Relaxed point defects in Cu2CdSiS4 (Pmn21)

Each is one defect in a periodic cell, named by the atoms that it adds and removes. Nearby atoms may have rearranged, and its site needn't be the most stable one. Unless it was free, the lattice is the bulk crystal's, which may come from another functional.

One interstitial Br atom (BrCd8Cu16S32Si8, charge -1), loosely relaxed in r2SCAN:
65
Lattice="7.611 6.4396 -6.2391 7.611 -6.4396 -6.2391 -7.611 6.4396 -6.2391" pbc="T T T"
S 7.641 4.599 -16.578
S 5.523 7.534 -16.417
Cu 5.671 5.353 -15.658
S 3.81 2.012 -13.588
S 11.399 1.83 -13.5
Cd 3.654 4.631 -13.53
S 3.811 8.288 -13.516
S 6.003 5.489 -13.363
S 7.529 2.264 -13.076
Cu 1.997 1.115 -12.46
Cu 5.609 1.115 -12.473
Cu 9.462 1.114 -12.528
Si 7.592 4.322 -12.516
Cu 5.734 7.623 -12.481
Cu 1.851 7.706 -12.521
Si 0.02 10.926 -12.478
Cu 13.378 1.315 -12.427
Si 0.173 4.448 -12.448
Br 2.472 4.157 -11.275
S 7.658 -1.909 -10.429
S 7.654 4.465 -10.39
S 9.73 1.052 -10.267
S -0.38 4.589 -10.324
S 2.054 7.543 -10.254
S 5.535 0.836 -10.191
S -2.118 7.429 -10.192
S 5.49 7.496 -10.227
S 2.21 1 -10.147
S 3.814 -2.343 -9.908
Cu 9.706 -1.158 -9.588
Si 11.402 2.066 -9.409
Cd 0.132 2.276 -9.44
Si 3.777 8.474 -9.382
Cd -0.055 8.704 -9.375
Cu 5.763 -1.286 -9.302
Cu 1.939 -1.12 -9.323
Cd 7.546 2.134 -9.35
Cu -2.192 5.34 -9.259
Cu 6.045 5.544 -9.253
Cu 1.352 5.61 -9.301
Si 3.957 1.87 -9.174
S 4.423 3.884 -9.132
S 8.924 -0.64 -7.489
S 1.678 -1.124 -7.059
S 3.761 1.43 -7.092
S 1.661 5.396 -7.104
S 5.917 -1.154 -7.044
S -5.84 5.417 -7.041
S -1.779 5.393 -7.036
S 6.015 5.62 -6.96
S -0.008 2.325 -6.893
S 7.72 -4.084 -6.79
S 7.535 2.429 -6.818
Cd 3.873 4.01 -6.611
Si -0.032 4.379 -6.309
Cd 3.827 -2.255 -6.24
Cu 1.737 1.03 -6.18
Cu 5.804 1.009 -6.216
Cd -3.826 4.137 -6.19
S 3.877 4.055 -3.971
S 2.027 1.032 -3.936
S 3.659 -2.327 -3.706
Si 3.788 2.014 -3.231
Cu 1.839 -1.081 -3.072
Cd -0.061 2.273 -3.058

One interstitial Br atom (BrCd8Cu16S32Si8, charge +1), loosely relaxed in r2SCAN:
65
Lattice="7.611 6.4396 -6.2391 7.611 -6.4396 -6.2391 -7.611 6.4396 -6.2391" pbc="T T T"
S 7.573 4.647 -16.627
S 5.499 7.507 -16.417
Cu 5.648 5.348 -15.591
S 3.802 1.9 -13.575
S 11.403 1.87 -13.487
S 3.785 8.332 -13.475
S 1.608 5.508 -13.31
S 5.93 5.508 -13.31
S 7.558 2.386 -13.016
Cd 3.742 4.325 -12.807
Cu 1.929 1.128 -12.516
Si 7.611 4.464 -12.485
Cu 1.83 7.673 -12.495
Cu 5.732 7.67 -12.504
Cu 9.47 1.245 -12.433
Cu 13.325 1.176 -12.444
Cu 5.649 1.244 -12.218
S 4.844 3.092 -10.676
S 7.731 -1.941 -10.337
S -0.078 4.542 -10.331
S 7.711 4.606 -10.345
S 2.111 0.984 -10.243
S 9.724 1.073 -10.177
S -2.1 7.474 -10.231
S 1.985 7.74 -10.231
S 5.519 7.698 -10.24
S 5.652 0.526 -10.065
S 11.428 -2.314 -10.042
S 3.759 -2.266 -9.918
Br 3.496 4.968 -9.803
Si 3.936 1.657 -9.438
Si 11.419 2.091 -9.365
Cd 0.027 2.21 -9.358
Cd 7.584 2.231 -9.385
Si 3.765 8.568 -9.365
Cu 1.866 -1.117 -9.348
Cu 9.607 -1.077 -9.343
Cu -1.922 5.381 -9.277
Cu 6.114 5.767 -9.29
Cd -0.157 8.827 -9.307
Cu 5.795 -1.556 -9.229
Cu 1.316 5.871 -9.183
S 3.821 1.899 -7.333
S 1.699 -1 -7.087
S -5.906 5.422 -7.075
S 5.925 5.485 -7.08
S 5.859 -1.07 -7.021
S -1.74 5.475 -7.005
S 1.614 5.525 -6.993
S 7.542 2.37 -6.855
S 7.633 -4.099 -6.759
S 0.022 2.378 -6.841
Cd 3.776 4.279 -6.394
Cu 5.684 1.116 -6.264
Cu 1.913 1.158 -6.283
Si 7.601 4.428 -6.277
Cd 3.737 -2.257 -6.191
Si 7.582 -2.032 -6.227
Cd -3.825 4.213 -6.226
Si -0.04 4.42 -6.226
S 2.119 1.03 -4.017
S 3.831 -2.287 -3.669
Si 3.805 2.056 -3.227
Cu 1.976 -1.08 -3.097
Cd 0.084 2.198 -3.043

One interstitial Br atom (BrCd8Cu16S32Si8, atomic moments summing to 0.8 μB), loosely relaxed in r2SCAN:
65
Lattice="7.611 6.4396 -6.2391 7.611 -6.4396 -6.2391 -7.611 6.4396 -6.2391" pbc="T T T"
S 7.604 4.672 -16.632
S 5.512 7.521 -16.405
Cu 5.646 5.337 -15.627
Si 3.816 8.54 -15.6
S 3.788 1.943 -13.651
S 11.402 1.847 -13.489
S 3.787 8.337 -13.473
S 1.604 5.504 -13.309
S 5.919 5.495 -13.35
S 7.577 2.403 -13.045
Cd 3.693 4.365 -12.653
Cu 1.966 1.138 -12.537
Si 7.6 4.476 -12.5
Cu 5.742 7.648 -12.533
Cu 1.825 7.681 -12.51
Cu 13.333 1.187 -12.431
Cu 9.468 1.283 -12.408
Si -0.026 4.396 -12.44
Cu 5.634 1.249 -12.206
S 4.903 3.047 -10.907
S 7.711 4.624 -10.356
S 7.723 -2.008 -10.294
S 2.175 0.985 -10.263
S -0.055 4.535 -10.307
S -2.11 7.485 -10.252
S 5.469 7.638 -10.273
S 9.726 1.084 -10.161
S 1.938 7.742 -10.241
S 11.425 -2.292 -10.114
S 5.703 0.462 -9.982
S 3.779 -2.306 -9.894
Si 4.023 1.721 -9.518
Cu 1.903 -1.119 -9.356
Cu 9.605 -1.083 -9.354
Cd 0.087 2.194 -9.372
Cd 7.544 2.237 -9.416
Br 3.519 4.941 -9.351
Si 3.728 8.52 -9.378
Cu -1.903 5.41 -9.259
Cu 6.054 5.699 -9.299
Cd -0.179 8.843 -9.325
Cu 5.799 -1.602 -9.163
Cu 1.29 5.88 -9.143
S 3.862 1.887 -7.379
S 1.698 -0.988 -7.094
S -5.874 5.429 -7.101
S 5.973 5.509 -7.054
S 5.855 -1.095 -6.97
S -1.792 5.489 -6.973
S 0.003 2.401 -6.854
S 7.553 2.396 -6.871
S 1.514 5.574 -6.92
S 7.648 -4.105 -6.753
Cd 3.742 4.296 -6.494
Cu 5.705 1.118 -6.279
Cu 1.926 1.193 -6.343
Si 7.633 4.45 -6.279
Cd 3.711 -2.281 -6.197
Cd -3.844 4.204 -6.189
Si -0.089 4.432 -6.179
S 2.101 1.046 -4.07
S 3.853 -2.281 -3.671
Si 3.782 2.085 -3.28
Cu 1.994 -1.062 -3.136
Cd 0.019 2.119 -3.041
